Relaxed structures from a DFT study of an O vacancy holding one H in amorphous In-Ga-Zn oxide (In:Ga:Zn = 2:1:1)

They can include metastable forms and reference structures, such as a clean host or a free molecule. Learned potentials proposed many of the starting structures, and made any amorphous part.

A periodic cell (Ga18HIn36O98Zn18, charge +1), relaxed in r2SCAN:
171
Lattice="13.0015 0 0 0 13.0015 0 0 0 13.0015" pbc="T T T"
O 3.114 1.664 0.045
O 12.069 6.442 -0.001
Zn 7.218 2.855 0.149
In 2.736 3.692 0.205
O 0.709 4.211 0.28
O 7.772 6.301 0.444
Ga 2.188 12.733 0.389
In 9.569 12.681 0.435
O 9.581 8.721 0.541
O 6.587 0.978 0.565
In 1.097 6.454 0.55
Ga 7.789 8.147 0.684
In 3.825 8.655 0.744
O 4.383 10.672 0.735
O 11.255 11.466 0.659
O 5.63 3.984 0.815
Ga 9.182 5.23 0.948
O 3.126 5.631 0.926
O 5.418 7.404 1.018
Zn 4.713 1.377 1.111
O 1.844 8.347 1.114
O 1.023 11.258 1.245
O 11.338 3.63 1.336
Ga 9.979 2.453 1.51
O 8.44 3.619 1.656
O 12.114 8.684 1.685
O 3.23 0.005 1.901
Ga 0.747 9.535 1.94
O 8.904 11.467 2.032
In 12.491 12.691 1.982
O 10.555 0.786 2.12
In 10.446 9.937 2.077
O 2.412 3.316 2.303
In 0.168 3.605 2.375
O 9.995 5.98 2.403
O 7.307 8.819 2.371
Zn 6.909 0.712 2.581
O 0.964 5.723 2.657
Zn 7.283 10.687 2.727
In 4.194 11.321 2.745
O 0.389 1.421 2.808
O 5.477 2.062 2.808
Ga 2.87 5.099 2.774
Zn 11.318 7.306 2.847
In 6.189 4.056 2.867
Zn 2.426 1.492 2.962
In 5.667 7.58 3.123
O 4.142 9.102 3.081
O 6.076 12.041 3.242
O 4.625 5.609 3.406
O 11.551 11.342 3.469
O 7.331 5.64 3.681
O 10.04 8.656 3.795
O 0.898 9.497 3.777
O 8.299 1.075 3.86
Ga 9.148 5.331 3.888
In 9.707 12.451 3.853
O 9.903 3.708 4.347
O 3.261 1.157 4.596
Zn 5.074 1.685 4.711
O 12.872 3.47 4.668
O 2.417 4.713 4.656
In 0.922 6.348 4.685
O 11.874 6.558 4.686
Zn 8.325 9.116 4.663
O 8.264 11.086 4.686
O 3.424 11.355 4.681
In 12.684 1.239 4.848
In 2.783 9.389 4.849
Ga 12.876 10.66 4.832
O 0.683 12.337 4.765
Ga 9.308 2.098 5.036
O 5.92 3.528 5.038
O 6.57 8.039 5.046
O 10.701 0.858 5.143
O 2.585 7.376 5.196
Zn 11.41 4.581 5.347
In 4.355 4.876 5.455
Zn 6.741 11.959 5.466
Ga 2.424 12.768 5.451
O 9.345 6.194 5.566
Zn 7.326 6.335 5.606
In 10.666 8.005 5.822
O 5.882 0.523 6.02
O 11.772 9.804 6.076
O 1.228 1.419 6.211
In 1.453 3.548 6.269
O 1.4 10.209 6.442
O 8.826 8.771 6.585
O 8.646 2.353 6.704
Zn 6.959 3.317 6.655
O 3.559 3.361 6.706
O 3.887 9.063 6.737
O 0.998 5.795 6.788
In 5.916 8.841 6.876
O 4.772 6.207 6.999
O 7.361 5.231 7.211
O 6.736 10.727 7.18
O 11.265 4.604 7.284
In 2.851 7.05 7.265
O 2.98 12.627 7.332
In 4.935 0.727 7.819
In 9.367 5.517 7.786
In 9.003 10.348 7.852
In 12.845 10.257 7.897
In 2.958 10.57 7.91
O 10.715 7.154 8.014
O 12.632 12.441 8.094
In 1.246 0.837 8.228
O 6.391 2.352 8.245
O 0.452 2.905 8.193
O 9.471 12.303 8.175
In 12.645 6.056 8.332
In 8.283 1.063 8.352
Ga 3.738 3.6 8.491
O 2.482 4.926 8.796
In 6.075 5.959 8.783
O 6.091 8.027 8.797
O 3.428 1.78 8.889
In 11.448 3.234 8.931
O 10.941 10.018 8.916
O 6.475 12.839 8.994
O 10.432 1.444 9.135
O 12.937 8.011 9.117
Ga 6.278 11.026 9.115
Ga 11.085 12.673 9.071
O 2.993 7.657 9.227
O 4.563 10.406 9.231
O 1.435 10.372 9.324
O 9.547 4.138 9.422
O 5.145 4.259 9.474
Ga 11.067 8.259 9.538
O 7.828 10.043 9.622
O 8.067 6.35 9.757
Zn 1.206 3.68 9.888
O 12.542 4.799 10.042
Ga 6.369 2.909 10.094
Zn 4.596 8.53 10.054
Zn 7.562 8.151 10.217
O 1.212 1.391 10.321
O 7.952 1.746 10.367
In 1.552 8.669 10.526
In 3.15 5.834 10.565
Ga 8.665 4.942 10.819
H 12.357 9.884 10.761
O 11.714 12.608 10.871
In 3.271 1.421 10.98
Zn 9.776 1.918 11.042
O 5.069 6.559 10.974
O 5.327 1.736 11.086
O 2.776 3.742 11.125
O 11.669 2.554 11.299
O 5.911 11.386 11.272
Ga 12.755 1.069 11.382
In 6.788 0.283 11.48
O 7.131 4.09 11.456
O 1.675 6.864 11.563
O 3.538 9.236 11.608
O 12.764 9.624 11.606
Zn 7.735 10.467 11.66
O 8.533 12.133 11.786
O 3.005 12.338 11.757
Ga 4.234 10.963 11.881
O 7.187 8.727 12.037
In 11.916 4.462 12.245
O 9.835 4.951 12.233
In 11.052 8.033 12.222
Zn 12.601 11.442 12.302
In 5.811 5.757 12.758
O 9.28 1.73 12.917
O 0.417 0.337 12.96

A periodic cell (Ga18HIn36O98Zn18, charge +1), relaxed in HSE06:
171
Lattice="13.0015 0 0 0 13.0015 0 0 0 13.0015" pbc="T T T"
O 3.124 1.688 0.038
Zn 7.196 2.895 0.162
In 2.696 3.689 0.201
O 0.697 4.235 0.279
In 9.593 12.648 0.431
Ga 2.179 12.7 0.396
O 7.755 6.31 0.48
O 9.628 8.685 0.546
O 6.589 1.018 0.564
In 1.098 6.462 0.556
Ga 7.835 8.152 0.696
In 3.804 8.677 0.72
O 4.348 10.679 0.742
O 11.274 11.447 0.653
O 5.657 4.036 0.848
Ga 9.169 5.228 0.949
O 3.114 5.604 0.928
O 5.354 7.417 1.05
Zn 4.708 1.383 1.116
O 1.85 8.343 1.137
O 11.367 3.609 1.323
O 1.04 11.264 1.273
Ga 10.011 2.429 1.461
O 8.488 3.59 1.606
O 12.14 8.68 1.748
O 3.233 0.013 1.89
Ga 0.761 9.539 1.959
O 8.941 11.438 2.024
In 12.492 12.683 1.966
O 10.565 0.768 2.108
In 10.477 9.921 2.078
O 2.388 3.316 2.303
In 0.171 3.607 2.377
O 10.002 5.95 2.408
O 7.293 8.824 2.356
Zn 6.9 0.732 2.59
O 0.965 5.724 2.663
Zn 7.302 10.701 2.718
O 0.37 1.411 2.801
O 5.467 2.079 2.816
Ga 2.863 5.096 2.77
In 4.184 11.329 2.752
In 6.142 4.075 2.899
Zn 11.309 7.293 2.864
Zn 2.403 1.482 2.957
In 5.641 7.631 3.128
O 4.134 9.129 3.116
O 6.067 12.043 3.198
O 4.615 5.636 3.424
O 11.559 11.348 3.462
O 7.351 5.585 3.695
O 8.317 1.062 3.844
O 10.04 8.657 3.799
O 0.928 9.54 3.786
In 9.716 12.449 3.831
Ga 9.162 5.304 3.894
O 9.907 3.696 4.382
O 3.213 1.171 4.609
Zn 5.032 1.688 4.715
O 12.883 3.471 4.655
O 2.421 4.723 4.652
In 0.926 6.325 4.694
O 11.889 6.557 4.705
Zn 8.339 9.138 4.69
O 8.25 11.103 4.657
O 3.42 11.368 4.681
In 12.685 1.244 4.837
Ga 12.878 10.678 4.821
O 0.675 12.354 4.79
In 2.778 9.407 4.873
Ga 9.315 2.074 5.032
O 10.711 0.846 5.123
O 5.879 3.533 5.056
O 6.573 8.038 5.054
O 2.519 7.41 5.257
Zn 11.422 4.572 5.355
In 4.337 4.884 5.466
Zn 6.729 11.955 5.472
Ga 2.416 12.761 5.462
O 9.358 6.196 5.561
Zn 7.345 6.33 5.586
In 10.684 8.008 5.813
O 5.833 0.506 6.011
O 11.807 9.791 6.065
O 1.187 1.442 6.23
In 1.448 3.545 6.271
O 1.415 10.258 6.454
O 8.88 8.798 6.587
O 8.612 2.295 6.685
Zn 6.957 3.311 6.653
O 3.532 3.392 6.724
O 3.877 9.073 6.748
O 0.998 5.745 6.791
In 5.887 8.825 6.876
O 4.765 6.214 6.993
O 7.377 5.231 7.204
O 6.742 10.689 7.159
O 11.264 4.585 7.29
In 2.845 7.035 7.287
O 2.966 12.644 7.346
In 4.93 0.742 7.821
In 9.378 5.509 7.776
In 9.021 10.338 7.883
In 12.85 10.287 7.879
In 2.955 10.585 7.917
O 10.725 7.133 7.999
O 12.638 12.45 8.112
In 1.243 0.854 8.232
O 6.389 2.347 8.245
O 0.456 2.913 8.224
O 9.471 12.292 8.202
In 8.269 1.046 8.348
In 12.643 6.03 8.316
Ga 3.741 3.614 8.506
O 2.507 4.956 8.818
In 6.089 5.949 8.764
O 6.078 8.008 8.791
O 3.443 1.796 8.898
O 10.963 9.99 8.899
O 6.471 12.826 8.939
In 11.457 3.245 8.952
O 10.432 1.462 9.11
O 12.948 7.962 9.112
Ga 6.28 11.025 9.069
Ga 11.087 12.705 9.06
O 2.986 7.656 9.23
O 4.572 10.409 9.208
O 1.427 10.342 9.309
O 9.561 4.156 9.419
O 5.169 4.263 9.461
Ga 11.093 8.235 9.506
O 7.809 10.032 9.612
O 8.052 6.339 9.759
Zn 1.213 3.712 9.889
O 12.541 4.816 10.04
Zn 4.577 8.541 10.039
Ga 6.374 2.894 10.091
Zn 7.536 8.135 10.229
O 1.231 1.354 10.319
O 7.952 1.71 10.353
In 1.535 8.653 10.511
In 3.159 5.844 10.587
H 12.344 9.865 10.727
Ga 8.665 4.937 10.816
O 11.693 12.645 10.863
In 3.275 1.425 10.986
Zn 9.79 1.878 11.019
O 5.063 6.549 11.011
O 5.331 1.716 11.068
O 2.769 3.754 11.127
O 11.695 2.571 11.282
O 5.898 11.415 11.272
Ga 12.771 1.08 11.38
O 7.153 4.058 11.446
In 6.797 0.293 11.513
O 1.71 6.89 11.588
O 3.541 9.257 11.6
O 12.75 9.623 11.574
Zn 7.69 10.47 11.638
O 8.507 12.119 11.823
O 3.011 12.351 11.77
Ga 4.233 10.977 11.886
O 7.215 8.716 12.055
In 11.91 4.472 12.249
O 9.838 5.004 12.229
In 11.025 7.989 12.166
Zn 12.563 11.443 12.249
In 5.789 5.8 12.803
O 0.417 0.314 12.945
O 9.352 1.669 12.886
O 12.089 6.457 12.973
